Relaxed structures: Pm-3n Nb3Pt(111) on P42/nmc HfO2(101)

1 cell of Nb3Pt(111) on 2 of HfO2(101), with [1-10] along [010]; the film is strained by −0.9% and −2.3% in the plane and +2.3% along its normal. The learned potential PET-MAD placed the film on the substrate, for up to three pairs of terminations. DFT then relaxed up to 6 Å on each side of the interface, with the rest of the substrate held and the rest of the film rigid, and the same atoms of each slab alone.

The interface (28 Hf, 24 Nb, 56 O and 8 Pt atoms), relaxed in r2SCAN+rVV10:
116
Lattice="-7.1284 0 0 -3.5642 -6.265 0 0 0 46.08" pbc="T T F"
O -5.362 -0.582 7.136
O -1.798 -0.582 7.136
O -7.128 -4.027 7.339
O -3.564 -4.027 7.339
Hf -8.917 -4.963 7.97
Hf -5.352 -4.963 7.97
Hf -7.116 -1.741 8.067
Hf -3.552 -1.741 8.067
O -5.343 -2.621 8.651
O -1.778 -2.621 8.651
O -7.134 -6.151 8.896
O -3.57 -6.151 8.896
O -8.915 -4.756 10.038
O -5.35 -4.756 10.038
O -7.126 -2.003 10.3
O -3.562 -2.003 10.3
Hf -7.127 -5.988 10.94
Hf -3.563 -5.988 10.94
Hf -5.347 -2.885 10.896
Hf -1.783 -2.885 10.896
O -5.346 -0.586 11.523
O -1.782 -0.586 11.523
O -7.128 -4.116 11.79
O -3.564 -4.116 11.79
O -5.346 -2.7 12.98
O -1.782 -2.7 12.98
O -7.129 -6.243 13.264
O -3.564 -6.243 13.264
Hf -7.128 -3.965 13.855
Hf -3.564 -3.965 13.855
Hf -5.346 -0.832 13.855
Hf -1.782 -0.832 13.855
O -8.911 -4.819 14.446
O -5.346 -4.819 14.446
O -7.128 -2.097 14.73
O -3.564 -2.097 14.73
O -5.346 -0.672 15.912
O -1.782 -0.672 15.912
O -7.128 -4.215 16.196
O -3.564 -4.215 16.196
Hf -8.911 -5.069 16.786
Hf -5.346 -5.069 16.786
Hf -7.129 -1.937 16.786
Hf -3.564 -1.937 16.786
O -5.346 -2.791 17.377
O -1.782 -2.791 17.377
O -7.128 -0.069 17.661
O -3.564 -0.069 17.661
O -8.911 -4.909 18.843
O -5.346 -4.909 18.843
O -7.128 -2.188 19.127
O -3.564 -2.188 19.127
Hf -7.128 -6.174 19.718
Hf -3.564 -6.174 19.718
Hf -5.346 -3.042 19.718
Hf -1.782 -3.042 19.718
O -5.346 -0.763 20.308
O -1.782 -0.763 20.308
O -7.128 -4.306 20.593
O -3.564 -4.306 20.593
O -5.31 -2.878 21.805
O -1.706 -2.833 21.763
O -3.537 -0.262 22.046
O -7.217 -0.174 22.083
Hf -7.202 -4.106 22.617
Hf -3.627 -4.224 22.668
Hf -1.819 -1.061 22.695
Hf -5.388 -0.939 22.665
O -8.934 -5.055 22.856
O -5.463 -5.003 23.337
O -7.063 -2.239 23.579
O -3.396 -2.447 23.655
O -4.974 -0.622 24.646
O -1.745 -0.934 24.852
O -3.512 -4.902 24.954
O -7.417 -4.395 24.979
Hf -5.495 -5.156 25.464
Hf -7.387 -2.343 25.579
Hf -3.659 -1.911 25.594
O -5.366 -3.058 25.691
Hf -9.015 -5.356 26.029
O -2.053 -3.159 26.367
O -6.612 -0.751 26.595
O -3.395 -0.053 26.563
Pt -5.239 -3.398 27.927
Nb -6.314 -6.215 28.501
Nb -2.241 -2.887 28.455
Nb -7.028 -1.002 28.526
Pt -8.805 -5.383 29.281
Nb -4.369 -4.915 29.925
Nb -6.987 -3.335 29.968
Nb -4.279 -1.773 29.956
Pt -1.63 -1.26 30.798
Nb -6.974 -5.425 31.49
Nb -2.559 -3.843 31.49
Nb -6.099 -0.745 31.507
Pt -5.217 -3.329 32.237
Nb -4.32 -5.915 32.977
Nb -7.879 -2.824 33.002
Nb -3.449 -1.253 33
Pt -8.776 -5.419 33.773
Nb -6.112 -4.907 34.503
Nb -3.404 -3.33 34.503
Nb -6.108 -1.735 34.507
Pt -1.644 -1.23 35.248
Nb -7.915 -3.813 36.049
Nb -3.437 -5.445 36.056
Nb -4.285 -0.695 36.054
Pt -5.208 -3.312 36.607
Nb -6.016 -5.902 37.577
Nb -2.583 -2.713 37.582
Nb -7.025 -1.309 37.586
Pt -8.77 -5.392 38.242
Nb -4.178 -4.653 38.885
Nb -6.885 -3.532 38.891
Nb -4.573 -1.711 38.879

The strained slab of Pm-3n Nb3Pt(111) alone (24 Nb and 8 Pt atoms), relaxed in r2SCAN+rVV10:
32
Lattice="-7.1284 0 0 -3.5642 -6.265 0 0 0 24" pbc="T T F"
Pt -5.209 -3.369 6.6
Nb -6.214 -6.149 7.062
Nb -2.343 -2.89 7.062
Nb -7.05 -1.11 7.069
Pt -8.769 -5.465 7.808
Nb -4.35 -5.021 8.483
Nb -7.051 -3.298 8.488
Nb -4.224 -1.794 8.487
Pt -1.639 -1.278 9.333
Nb -6.982 -5.437 9.985
Nb -2.543 -3.891 9.982
Nb -6.085 -0.766 9.991
Pt -5.207 -3.358 10.748
Nb -4.308 -5.948 11.513
Nb -7.873 -2.852 11.523
Nb -3.444 -1.271 11.52
Pt -8.772 -5.446 12.284
Nb -6.108 -4.933 13.015
Nb -3.4 -3.357 13.014
Nb -6.104 -1.762 13.019
Pt -1.64 -1.257 13.76
Nb -3.433 -5.472 14.567
Nb -7.911 -3.84 14.56
Nb -4.281 -0.722 14.565
Pt -5.204 -3.34 15.118
Nb -6.012 -5.929 16.088
Nb -2.579 -2.74 16.093
Nb -7.021 -1.336 16.097
Pt -8.766 -5.419 16.754
Nb -4.174 -4.68 17.396
Nb -6.881 -3.559 17.402
Nb -4.569 -1.738 17.39

The interface (28 Hf, 24 Nb, 56 O and 8 Pt atoms), relaxed in r2SCAN+rVV10:
116
Lattice="-7.1284 0 0 -3.5642 -6.265 0 0 0 46.08" pbc="T T F"
O -5.362 -0.582 6.933
O -1.798 -0.582 6.933
O -7.128 -4.027 7.137
O -3.564 -4.027 7.137
Hf -8.917 -4.963 7.768
Hf -5.352 -4.963 7.768
Hf -7.116 -1.741 7.864
Hf -3.552 -1.741 7.864
O -5.343 -2.621 8.449
O -1.778 -2.621 8.449
O -7.134 -6.151 8.693
O -3.57 -6.151 8.693
O -8.915 -4.756 9.835
O -5.35 -4.756 9.835
O -7.126 -2.003 10.098
O -3.562 -2.003 10.098
Hf -7.127 -5.988 10.738
Hf -3.563 -5.988 10.738
Hf -5.347 -2.885 10.693
Hf -1.783 -2.885 10.693
O -5.346 -0.586 11.321
O -1.782 -0.586 11.321
O -7.128 -4.116 11.588
O -3.564 -4.116 11.588
O -5.346 -2.7 12.778
O -1.782 -2.7 12.778
O -7.129 -6.243 13.062
O -3.564 -6.243 13.062
Hf -7.128 -3.965 13.653
Hf -3.564 -3.965 13.653
Hf -5.346 -0.832 13.653
Hf -1.782 -0.832 13.653
O -8.911 -4.819 14.243
O -5.346 -4.819 14.243
O -7.128 -2.097 14.528
O -3.564 -2.097 14.528
O -5.346 -0.672 15.709
O -1.782 -0.672 15.709
O -7.128 -4.215 15.993
O -3.564 -4.215 15.993
Hf -8.911 -5.069 16.584
Hf -5.346 -5.069 16.584
Hf -7.129 -1.937 16.584
Hf -3.564 -1.937 16.584
O -5.346 -2.791 17.175
O -1.782 -2.791 17.175
O -7.128 -0.069 17.459
O -3.564 -0.069 17.459
O -8.911 -4.909 18.64
O -5.346 -4.909 18.64
O -7.128 -2.188 18.924
O -3.564 -2.188 18.924
Hf -7.128 -6.174 19.515
Hf -3.564 -6.174 19.515
Hf -5.346 -3.042 19.515
Hf -1.782 -3.042 19.515
O -5.346 -0.763 20.106
O -1.782 -0.763 20.106
O -7.128 -4.306 20.39
O -3.564 -4.306 20.39
O -1.745 -2.886 21.618
O -5.24 -2.813 21.562
O -7.107 -0.306 21.829
O -3.669 -0.164 21.875
Hf -3.647 -4.064 22.421
Hf -1.846 -0.937 22.416
Hf -7.206 -4.228 22.475
Hf -5.394 -1.057 22.535
O -5.367 -5.048 22.657
O -9.056 -5.026 23.128
O -3.487 -2.208 23.421
O -6.881 -2.482 23.497
O -1.36 -0.678 24.37
O -7.129 -4.919 24.656
O -3.811 -4.348 24.709
O -5.288 -0.919 24.718
Hf -9.071 -5.124 25.253
Hf -3.776 -2.327 25.442
Hf -7.223 -1.92 25.419
Hf -5.437 -5.33 25.61
O -1.769 -3.094 25.657
O -5.628 -3.163 26.151
O -7.008 -0.009 26.345
O -2.935 -0.74 26.386
Nb -3.606 -5.721 28.302
Nb -5.776 -3.684 28.26
Nb -2.837 -0.414 28.346
Pt -5.253 -1.175 29.15
Nb -7.993 -4.727 29.583
Nb -3.413 -3.302 29.678
Nb -7.981 -1.749 29.733
Pt -5.285 -5.351 30.556
Nb -9.728 -5.835 31.264
Nb -6.188 -2.801 31.262
Nb -3.458 -1.206 31.291
Pt -8.826 -3.282 32.022
Nb -7.068 -5.359 32.745
Nb -0.807 -0.685 32.748
Nb -4.362 -3.788 32.758
Pt -5.273 -1.189 33.537
Nb -9.724 -4.864 34.263
Nb -7.043 -3.277 34.262
Nb -2.605 -1.711 34.261
Pt -5.269 -5.377 35.036
Nb -7.91 -5.921 35.804
Nb -4.418 -2.794 35.794
Nb -7.059 -1.16 35.799
Pt -8.836 -3.295 36.429
Nb -3.437 -5.292 37.299
Nb -6.264 -3.822 37.294
Nb -2.55 -0.781 37.297
Pt -5.275 -1.218 37.974
Nb -8.098 -4.924 38.739
Nb -3.454 -3.151 38.739
Nb -7.837 -1.863 38.736
Pt -5.278 -5.394 39.201

The strained slab of Pm-3n Nb3Pt(111) alone (24 Nb and 8 Pt atoms), relaxed in r2SCAN+rVV10:
32
Lattice="-7.1284 0 0 -3.5642 -6.265 0 0 0 24" pbc="T T F"
Nb -3.614 -5.562 6.58
Nb -5.839 -3.74 6.601
Nb -2.716 -0.338 6.588
Pt -5.249 -1.126 7.216
Nb -7.906 -4.755 7.881
Nb -3.44 -3.262 7.889
Nb -7.967 -1.653 7.898
Pt -5.249 -5.317 8.878
Nb -9.712 -5.845 9.426
Nb -6.141 -2.716 9.422
Nb -3.47 -1.141 9.428
Pt -8.818 -3.233 10.209
Nb -7.074 -5.323 10.958
Nb -4.341 -3.723 10.967
Nb -0.777 -0.663 10.959
Pt -5.252 -1.147 11.736
Nb -9.703 -4.822 12.462
Nb -7.022 -3.235 12.461
Nb -2.584 -1.669 12.46
Pt -5.248 -5.336 13.235
Nb -7.889 -5.879 14.003
Nb -4.397 -2.752 13.993
Nb -7.038 -1.118 13.998
Pt -8.815 -3.254 14.628
Nb -3.416 -5.25 15.498
Nb -6.243 -3.78 15.493
Nb -2.529 -0.739 15.496
Pt -5.254 -1.176 16.173
Nb -8.078 -4.882 16.938
Nb -3.433 -3.109 16.938
Nb -7.816 -1.821 16.935
Pt -5.257 -5.353 17.4
